Relaxed structures: I4/mcm Ni2B(110) on P21/m Ir4Si5(001)

3 cells of Ni2B(110) on 2 of Ir4Si5(001), with [1-13] along [1-10]; the film is strained by +1.2% and −4.0% in the plane and +1.3% along its normal. The learned potential PET-MAD placed the film on the substrate, for up to three pairs of terminations. DFT then relaxed up to 6 Å on each side of the interface, with the rest of the substrate held and the rest of the film rigid, and the same atoms of each slab alone.

The interface (24 B, 16 Ir, 48 Ni and 20 Si atoms), relaxed in r2SCAN+rVV10:
108
Lattice="3.6115 5.8932 0 -3.6115 5.8932 0 0 0 38.4" pbc="T T F"
Si -0.903 6.392 6.71
Si 2.708 6.392 6.71
Ir -2.71 4.96 7.066
Ir 0.902 4.96 7.066
Ir -0.905 2.453 8.132
Ir -0.905 8.347 8.132
Si -2.71 6.816 8.48
Si 0.901 6.816 8.48
Si 0.903 4.141 9.23
Si 0.903 10.034 9.23
Si -0.902 7.336 10.246
Si 2.71 7.336 10.246
Ir -2.709 6.019 10.815
Ir 0.902 6.019 10.815
Ir -0.905 3.705 10.858
Ir -0.905 9.598 10.858
Si 0.903 2.413 11.928
Si 0.903 8.307 11.928
Si 2.664 5.249 12.698
Si -0.917 5.336 12.695
Ir -0.859 3.099 13.599
Ir -2.796 6.555 13.61
Ir 0.922 6.625 13.599
Ir -0.998 8.919 13.671
Si 0.868 10.159 14.488
Si 0.897 4.402 14.572
Si -1.013 7.002 15.168
Si 2.661 7.368 15.303
Ir -0.833 3.724 16.342
Ir -2.987 5.87 16.369
Ir 0.919 6.112 16.355
Ir -0.234 8.927 16.411
Si 1.051 2.331 16.923
Si 2.32 4.627 17.723
Si -1.109 5.893 17.769
Si 1.674 8.073 17.765
Ni 0.894 10.138 18.737
Ni 0.935 6.15 18.948
Ni 3.29 6.333 18.889
Ni -0.389 8.109 18.894
Ni -0.327 4.159 18.968
Ni 0.923 2.318 19.102
Ni 2.14 4.248 19.966
Ni -1.521 6.17 19.977
Ni 2.066 8.175 19.992
B 0.299 9.154 20.619
B 0.251 1.263 20.71
B -1.548 4.227 20.663
B 0.302 5.201 20.682
B 2.124 6.204 20.691
B -1.46 8.163 20.718
Ni 0.286 7.172 21.24
Ni 0.303 11.103 21.247
Ni 0.303 3.252 21.266
Ni -0.89 5.218 22.415
Ni 1.479 5.209 22.421
Ni -2.132 7.17 22.419
Ni 2.712 7.193 22.435
Ni 1.473 9.142 22.407
Ni -0.888 9.153 22.419
Ni 0.292 3.252 23.605
Ni 0.291 7.18 23.593
Ni 0.293 11.106 23.596
B 0.293 1.286 24.197
B -1.513 4.232 24.163
B 0.293 5.215 24.197
B 2.099 6.197 24.163
B -1.513 8.161 24.163
B 0.293 9.144 24.197
Ni 2.098 4.232 24.77
Ni -1.514 6.197 24.77
Ni 2.098 8.161 24.77
Ni 0.919 2.272 25.943
Ni -0.332 4.229 25.944
Ni 0.919 6.201 25.943
Ni 3.279 6.194 25.944
Ni -0.332 8.158 25.944
Ni 0.919 10.13 25.943
Ni 2.098 4.233 27.116
Ni -1.513 6.198 27.116
Ni 2.098 8.162 27.116
B 0.292 1.286 27.682
B -1.513 4.233 27.717
B 0.292 5.215 27.682
B 2.099 6.198 27.717
B -1.513 8.162 27.717
B 0.292 9.144 27.682
Ni 0.291 3.252 28.297
Ni 0.291 7.18 28.297
Ni 0.291 11.109 28.297
Ni -0.895 5.223 29.443
Ni 1.469 5.208 29.442
Ni -2.143 7.172 29.442
Ni 2.716 7.187 29.443
Ni 1.469 9.137 29.442
Ni -0.895 9.152 29.443
Ni 0.288 3.25 30.676
Ni 0.288 7.179 30.676
Ni 0.288 11.107 30.676
B 0.29 1.285 31.224
B -1.514 4.234 31.172
B 0.29 5.214 31.224
B 2.098 6.198 31.172
B -1.514 8.163 31.172
B 0.29 9.143 31.224
Ni 2.095 4.232 31.736
Ni -1.516 6.196 31.736
Ni 2.095 8.16 31.736

The slab of P21/m Ir4Si5(001) alone (16 Ir and 20 Si atoms), relaxed in r2SCAN+rVV10:
36
Lattice="3.6115 5.8932 0 -3.6115 5.8932 0 0 0 25.6" pbc="T T F"
Si -0.903 6.392 7.227
Si 2.708 6.392 7.227
Ir -2.71 4.96 7.582
Ir 0.902 4.96 7.582
Ir -0.905 2.453 8.648
Ir -0.905 8.347 8.648
Si -2.71 6.816 8.997
Si 0.901 6.816 8.997
Si 0.903 4.141 9.747
Si 0.903 10.034 9.747
Si -0.902 7.336 10.762
Si 2.71 7.336 10.762
Ir -2.709 6.019 11.332
Ir 0.902 6.019 11.332
Ir -0.905 3.705 11.374
Ir -0.905 9.598 11.374
Si 0.903 2.413 12.444
Si 0.903 8.307 12.444
Si -0.904 5.293 13.227
Si 2.708 5.293 13.227
Ir -0.903 3.042 14.118
Ir -2.709 6.581 14.127
Ir 0.902 6.581 14.127
Ir -0.903 8.935 14.118
Si 0.902 4.328 15.042
Si 0.902 10.221 15.042
Si -0.904 7.247 15.806
Si 2.708 7.247 15.806
Ir -0.905 3.587 16.861
Ir -2.71 5.951 16.912
Ir 0.902 5.951 16.912
Ir -0.905 9.48 16.861
Si 0.901 2.33 17.518
Si 0.901 8.223 17.518
Si -0.904 5.417 18.314
Si 2.708 5.417 18.314

The strained slab of I4/mcm Ni2B(110) alone (24 B and 48 Ni atoms), relaxed in r2SCAN+rVV10:
72
Lattice="3.6115 5.8932 0 -3.6115 5.8932 0 0 0 25.92" pbc="T T F"
Ni 0.888 2.27 6.598
Ni -0.364 4.248 6.598
Ni 0.888 6.199 6.598
Ni 3.247 6.213 6.598
Ni -0.364 8.177 6.598
Ni 0.888 10.128 6.598
Ni 2.068 4.241 7.541
Ni -1.544 6.206 7.541
Ni 2.068 8.17 7.541
B 0.262 1.295 8.223
B -1.544 4.241 8.242
B 0.262 5.224 8.223
B 2.067 6.206 8.242
B -1.544 8.17 8.242
B 0.262 9.152 8.223
Ni 0.262 3.259 8.844
Ni 0.262 7.188 8.844
Ni 0.262 11.117 8.844
Ni -0.922 5.23 9.983
Ni 1.446 5.217 9.983
Ni -2.165 7.182 9.983
Ni 2.689 7.194 9.983
Ni 1.446 9.146 9.983
Ni -0.922 9.159 9.983
Ni 0.262 3.259 11.175
Ni 0.262 7.188 11.175
Ni 0.262 11.116 11.175
B -1.544 4.241 11.731
B 2.068 6.205 11.731
B -1.544 8.17 11.731
B 0.263 1.295 11.764
B 0.262 5.224 11.764
B 0.262 9.152 11.764
Ni 2.067 4.241 12.337
Ni -1.544 6.205 12.337
Ni 2.067 8.17 12.337
Ni 0.888 2.281 13.51
Ni -0.363 4.238 13.511
Ni 0.888 6.21 13.51
Ni 3.248 6.202 13.511
Ni -0.363 8.167 13.511
Ni 0.888 10.138 13.51
Ni 2.067 4.242 14.684
Ni -1.544 6.206 14.684
Ni 2.067 8.171 14.684
B 0.261 1.295 15.249
B 0.261 5.224 15.249
B 0.261 9.152 15.249
B -1.544 4.242 15.284
B 2.068 6.206 15.284
B -1.544 8.171 15.284
Ni 0.26 3.26 15.864
Ni 0.26 7.189 15.864
Ni 0.26 11.118 15.864
Ni -0.926 5.231 17.01
Ni 1.438 5.216 17.009
Ni -2.173 7.181 17.009
Ni 2.686 7.196 17.01
Ni 1.438 9.145 17.009
Ni -0.926 9.16 17.01
Ni 0.257 3.258 18.243
Ni 0.257 7.187 18.243
Ni 0.257 11.116 18.243
B -1.544 4.242 18.739
B 2.067 6.207 18.739
B -1.544 8.171 18.739
B 0.259 1.294 18.791
B 0.259 5.223 18.791
B 0.259 9.151 18.791
Ni 2.064 4.24 19.304
Ni -1.547 6.205 19.304
Ni 2.064 8.169 19.304

The interface (24 B, 16 Ir, 48 Ni and 20 Si atoms), relaxed in r2SCAN+rVV10:
108
Lattice="3.6115 5.8932 0 -3.6115 5.8932 0 0 0 38.4" pbc="T T F"
Ir -0.901 2.473 6.68
Ir -0.901 8.366 6.68
Si -2.705 6.814 6.766
Si 0.906 6.814 6.766
Si 0.91 4.216 7.482
Si 0.91 10.109 7.482
Si -0.898 7.295 8.642
Si 2.714 7.295 8.642
Ir -0.901 3.705 9.248
Ir -2.705 5.988 9.203
Ir 0.906 5.988 9.203
Ir -0.901 9.598 9.248
Si 0.906 2.422 10.271
Si 0.906 8.315 10.271
Si -0.902 5.288 11.062
Si 2.71 5.288 11.062
Ir -0.903 3.047 11.983
Ir -2.709 6.579 11.964
Ir 0.903 6.579 11.964
Ir -0.903 8.94 11.983
Si 0.901 10.215 12.84
Si 0.902 4.343 12.873
Si -0.943 7.192 13.655
Si 2.726 7.197 13.655
Ir -2.727 5.841 14.669
Ir 0.89 5.997 14.675
Ir -0.802 3.628 14.808
Ir -1.035 9.497 14.812
Si 0.891 8.292 15.229
Si 0.883 2.142 15.41
Si -0.909 5.43 16.527
Si 2.649 5.381 16.5
Si -0.929 2.799 17.041
Si -0.895 8.644 17.078
Ir 0.918 7.102 17.243
Ir -2.774 6.702 17.352
Ni -1.622 4.26 18.657
Ni -0.359 10.166 18.67
Ni -0.468 6.181 19.042
Ni -0.416 2.257 19.12
Ni 2.001 6.077 19.131
Ni -1.648 8.201 19.113
Ni 0.773 8.161 19.876
Ni -2.813 6.156 19.999
Ni 0.748 4.219 20.058
B -0.941 9.193 20.637
B 0.778 10.099 20.602
B -1.07 5.166 20.667
B 0.747 6.179 20.705
B 2.545 7.141 20.733
B 0.771 2.257 20.772
Ni -1.083 3.233 21.257
Ni 2.61 5.176 21.297
Ni -1.016 7.179 21.288
Ni 0.149 1.259 22.45
Ni -2.218 5.199 22.426
Ni 0.142 5.186 22.441
Ni 1.382 7.165 22.44
Ni 0.156 9.12 22.427
Ni 1.399 3.244 22.456
Ni -1.04 3.233 23.612
Ni 2.578 5.191 23.625
Ni -1.036 7.158 23.622
B 0.77 2.248 24.183
B -1.036 5.195 24.217
B 0.77 6.176 24.183
B 2.576 7.159 24.217
B -1.036 9.123 24.217
B 0.77 10.105 24.183
Ni 0.769 4.212 24.79
Ni -2.842 6.176 24.79
Ni 0.769 8.141 24.79
Ni -0.41 2.252 25.963
Ni -1.661 4.209 25.964
Ni -0.41 6.181 25.963
Ni 1.95 6.173 25.964
Ni -1.661 8.138 25.964
Ni -0.41 10.109 25.963
Ni 0.769 4.213 27.136
Ni -2.842 6.177 27.136
Ni 0.769 8.142 27.136
B 0.77 2.248 27.737
B -1.037 5.195 27.702
B 0.77 6.177 27.737
B 2.575 7.159 27.702
B -1.037 9.124 27.702
B 0.77 10.106 27.737
Ni -1.038 3.231 28.317
Ni 2.573 5.196 28.317
Ni -1.038 7.16 28.317
Ni 0.14 1.259 29.462
Ni 1.388 3.238 29.463
Ni -2.224 5.202 29.463
Ni 0.14 5.187 29.462
Ni 1.388 7.167 29.463
Ni 0.14 9.116 29.462
Ni -1.041 3.229 30.696
Ni 2.57 5.194 30.696
Ni -1.041 7.158 30.696
B 0.769 2.249 31.192
B -1.039 5.194 31.244
B 0.769 6.178 31.192
B 2.572 7.158 31.244
B -1.039 9.122 31.244
B 0.769 10.107 31.192
Ni 0.766 4.211 31.756
Ni -2.845 6.176 31.756
Ni 0.766 8.14 31.756

The slab of P21/m Ir4Si5(001) alone (16 Ir and 20 Si atoms), relaxed in r2SCAN+rVV10:
36
Lattice="3.6115 5.8932 0 -3.6115 5.8932 0 0 0 24" pbc="T T F"
Ir -0.901 2.473 6.707
Ir -0.901 8.366 6.707
Si -2.705 6.814 6.793
Si 0.906 6.814 6.793
Si 0.91 4.216 7.509
Si 0.91 10.109 7.509
Si -0.898 7.295 8.669
Si 2.714 7.295 8.669
Ir -2.705 5.988 9.23
Ir 0.906 5.988 9.23
Ir -0.901 3.705 9.275
Ir -0.901 9.598 9.275
Si 0.906 2.422 10.298
Si 0.906 8.315 10.298
Si -0.902 5.288 11.089
Si 2.71 5.288 11.089
Ir -0.903 3.047 12.01
Ir -2.709 6.579 11.991
Ir 0.903 6.579 11.991
Ir -0.903 8.94 12.01
Si 0.901 4.327 12.891
Si 0.905 10.221 12.891
Si -0.902 7.222 13.681
Si 2.709 7.177 13.687
Ir -2.665 5.89 14.699
Ir 0.86 5.889 14.699
Ir -0.903 3.615 14.78
Ir -0.902 9.472 14.893
Si 0.867 2.283 15.347
Si 0.94 8.175 15.347
Si 2.709 5.467 16.373
Si -0.902 5.405 16.555
Si -0.902 2.911 17.243
Si -0.902 8.327 17.165
Ir -2.871 7.054 17.296
Ir 1.066 7.053 17.296

The interface (24 B, 16 Ir, 48 Ni and 20 Si atoms), relaxed in r2SCAN+rVV10:
108
Lattice="3.6115 5.8932 0 -3.6115 5.8932 0 0 0 38.4" pbc="T T F"
Si 0.901 4.235 6.527
Si 0.901 10.128 6.527
Si -0.904 7.291 7.41
Si 2.707 7.291 7.41
Ir -0.903 3.676 7.996
Ir -0.903 9.569 7.996
Ir -2.712 6.014 8.062
Ir 0.899 6.014 8.062
Si 0.903 2.403 9.083
Si 0.903 8.296 9.083
Si -0.903 5.306 9.865
Si 2.708 5.306 9.865
Ir -0.903 3.052 10.778
Ir -2.711 6.593 10.801
Ir 0.901 6.593 10.801
Ir -0.903 8.945 10.778
Si 0.903 4.336 11.686
Si 0.903 10.229 11.686
Si -0.903 7.212 12.451
Si 2.709 7.212 12.451
Ir -2.683 5.862 13.549
Ir 0.89 5.957 13.543
Ir -0.959 9.432 13.538
Ir -0.847 3.587 13.594
Si 0.88 2.201 14.176
Si 0.911 8.237 14.191
Si 2.676 5.387 15.052
Si -0.848 5.462 15.178
Si -0.77 2.967 16.005
Si -1.052 8.663 15.959
Ir -2.737 6.967 16.275
Ir 0.914 7.245 16.318
Ir 2.451 4.746 17.224
Ir -0.738 4.926 17.419
Si 0.768 9.389 17.57
Si -0.617 1.285 18.103
Ni 0.706 7.364 18.904
Ni 0.855 3.442 18.995
Ni -1.64 7.291 18.964
Ni -2.874 5.348 19.063
Ni -1.465 3.276 19.274
Ni 1.942 5.493 19.407
Ni -0.401 9.294 20.046
Ni -0.407 5.352 20.092
Ni -0.349 1.421 20.301
B -0.41 7.326 20.722
B -2.144 6.335 20.764
B 1.3 8.262 20.836
B -0.289 3.409 20.9
B 1.381 4.335 20.863
B -0.337 11.222 20.888
Ni 1.477 2.411 21.404
Ni -2.196 4.362 21.409
Ni 1.331 6.37 21.487
Ni 0.243 0.449 22.596
Ni -1.028 2.403 22.594
Ni 0.22 4.383 22.608
Ni 2.591 4.378 22.587
Ni -1.014 6.342 22.561
Ni 0.211 8.325 22.599
Ni 1.41 2.412 23.761
Ni -2.201 4.381 23.766
Ni 1.408 6.348 23.794
B -0.396 3.396 24.336
B 3.216 5.361 24.336
B -0.396 7.325 24.336
B 1.411 4.379 24.369
B -2.201 6.343 24.369
B 1.411 8.308 24.369
Ni -0.396 1.432 24.942
Ni -0.396 5.361 24.942
Ni -0.396 9.29 24.942
Ni -1.575 3.401 26.116
Ni 0.785 3.393 26.116
Ni -2.827 5.358 26.116
Ni 2.036 5.365 26.116
Ni -1.575 7.329 26.116
Ni 0.785 7.322 26.116
Ni -0.396 1.433 27.289
Ni -0.396 5.362 27.289
Ni -0.396 9.291 27.289
B -0.396 3.397 27.889
B 1.409 4.379 27.854
B 3.216 5.361 27.889
B -2.202 6.344 27.854
B -0.396 7.326 27.889
B 1.409 8.308 27.854
Ni 1.408 2.416 28.469
Ni -2.204 4.38 28.469
Ni 1.408 6.344 28.469
Ni 0.222 0.458 29.615
Ni -1.025 2.407 29.614
Ni 0.222 4.387 29.615
Ni 2.586 4.372 29.614
Ni -1.025 6.336 29.614
Ni 0.222 8.316 29.615
Ni 1.405 2.414 30.848
Ni -2.206 4.378 30.848
Ni 1.405 6.343 30.848
B -0.396 3.398 31.345
B 3.215 5.362 31.345
B -0.396 7.327 31.345
B 1.407 4.378 31.396
B -2.204 6.342 31.396
B 1.407 8.307 31.396
Ni -0.399 1.431 31.909
Ni -0.399 5.36 31.909
Ni -0.399 9.289 31.909

The slab of P21/m Ir4Si5(001) alone (16 Ir and 20 Si atoms), relaxed in r2SCAN+rVV10:
36
Lattice="3.6115 5.8932 0 -3.6115 5.8932 0 0 0 25.6" pbc="T T F"
Si 0.901 4.235 7.191
Si 0.901 10.128 7.191
Si -0.904 7.291 8.074
Si 2.707 7.291 8.074
Ir -0.903 3.676 8.66
Ir -2.712 6.014 8.725
Ir 0.899 6.014 8.725
Ir -0.903 9.569 8.66
Si 0.903 2.403 9.746
Si 0.903 8.296 9.746
Si -0.903 5.306 10.529
Si 2.708 5.306 10.529
Ir -0.903 3.052 11.441
Ir -0.903 8.945 11.441
Ir -2.711 6.593 11.465
Ir 0.901 6.593 11.465
Si 0.903 4.336 12.35
Si 0.903 10.229 12.35
Si -0.903 7.212 13.114
Si 2.709 7.212 13.114
Ir -0.904 3.589 14.244
Ir -2.708 5.905 14.21
Ir 0.903 5.91 14.199
Ir -0.902 9.482 14.244
Si 0.903 2.276 14.792
Si 0.903 8.167 14.815
Si -0.889 5.481 15.831
Si 2.694 5.481 15.831
Si -0.881 2.808 16.572
Si -0.925 8.702 16.572
Ir -2.709 7.136 16.886
Ir 0.903 7.225 16.945
Ir -0.748 4.65 17.994
Ir 2.553 4.65 17.994
Si 0.903 9.282 18.281
Si 0.902 3.071 18.445
